Relaxed surfaces of In2Ru5Ga9 (I4/mmm)

Miller indices refer to the conventional cell with roughly a = 6.1 Å, c = 13.3 Å. A slab's termination, or an adsorbate's site, needn't be the most stable one. Unless it was free, the lattice is the bulk crystal's, which may come from another functional.

A (001) slab (18 Ga, 4 In and 10 Ru atoms), relaxed in RPBE with the first 11 atoms held:
32
Lattice="6.0903 0 0 0 6.0903 0 0 0 26.67" pbc="T T F"
Ru 3.045 0 10.814
Ru 0 3.045 10.814
Ru 0 0 11.775
Ga 1.747 1.747 12.252
Ga 4.343 1.747 12.252
Ga 1.747 4.343 12.252
Ga 4.343 4.343 12.252
Ga 0 0 14.418
In 3.045 0 14.418
In 0 3.045 14.418
Ru 3.045 3.045 14.418
In 3.045 0 6.918
In 0 3.045 6.918
Ru 0 0 7.606
Ga 3.045 3.045 7.558
Ga 1.324 1.324 9.352
Ga 4.766 1.324 9.352
Ga 1.324 4.766 9.352
Ga 4.766 4.766 9.352
Ru 3.045 3.045 10.085
Ga 1.742 1.742 16.582
Ga 4.348 1.742 16.582
Ga 1.742 4.348 16.582
Ga 4.348 4.348 16.582
Ru 0 0 17.038
Ru 3.045 0 18.048
Ru 0 3.045 18.048
Ru 3.045 3.045 18.685
Ga 1.324 1.324 19.454
Ga 4.766 1.324 19.454
Ga 1.324 4.766 19.454
Ga 4.766 4.766 19.454

A (001) slab with CO added as an adsorbate (1 C, 18 Ga, 4 In, 1 O and 10 Ru atoms), relaxed in RPBE with the first 23 atoms held:
34
Lattice="6.0903 0 0 0 6.0903 0 0 0 26.67" pbc="T T F"
Ga 1.324 1.324 5.967
Ga 4.766 1.324 5.967
Ga 1.324 4.766 5.967
Ga 4.766 4.766 5.967
Ru 3.045 3.045 6.734
Ru 3.045 0 7.375
Ru 0 3.045 7.375
Ru 0 0 8.38
Ga 1.742 1.742 8.838
Ga 4.348 1.742 8.838
Ga 1.742 4.348 8.838
Ga 4.348 4.348 8.838
Ga 0 0 11.002
In 3.045 0 11.002
In 0 3.045 11.002
Ru 3.045 3.045 11.002
Ga 1.747 1.747 13.168
Ga 4.343 1.747 13.168
Ga 1.747 4.343 13.168
Ga 4.343 4.343 13.168
Ru 0 0 13.645
Ru 3.045 0 14.606
Ru 0 3.045 14.606
Ru 3.046 3.044 15.398
Ga 1.303 1.304 16.063
Ga 4.788 1.303 16.063
Ga 1.304 4.787 16.062
Ga 4.787 4.788 16.061
Ga 3.045 3.041 17.88
Ru 0 6.088 18.138
In 6.087 3.048 18.559
In 3.044 6.088 18.559
C 0.005 0.002 20.044
O 0.009 0.006 21.215

A (001) slab with CO added as an adsorbate (1 C, 18 Ga, 4 In, 1 O and 10 Ru atoms), relaxed in RPBE with the first 20 atoms held:
34
Lattice="6.0903 0 0 0 6.0903 0 0 0 26.67" pbc="T T F"
In 3.045 0 5.67
In 0 3.045 5.67
Ga 3.045 3.045 6.307
Ru 0 0 6.358
Ga 1.325 1.325 8.103
Ga 4.766 1.325 8.103
Ga 1.325 4.766 8.103
Ga 4.766 4.766 8.103
Ru 3.045 3.045 8.837
Ru 3.045 0 9.564
Ru 0 3.045 9.564
Ru 0 0 10.525
Ga 1.747 1.747 11.002
Ga 4.343 1.747 11.002
Ga 1.747 4.343 11.002
Ga 4.343 4.343 11.002
Ga 0 0 13.168
In 3.045 0 13.168
In 0 3.045 13.168
Ru 3.045 3.045 13.168
Ga 1.746 1.747 15.331
Ga 4.344 1.747 15.331
Ga 1.746 4.345 15.331
Ga 4.344 4.345 15.331
Ru 0 0.001 15.765
Ru 3.045 0 16.832
Ru 0 3.047 16.832
Ru 3.045 3.045 17.925
Ga 1.278 1.279 18.202
Ga 4.812 1.279 18.201
Ga 1.279 4.812 18.202
Ga 4.812 4.812 18.202
C 3.045 3.045 19.798
O 3.045 3.043 20.968
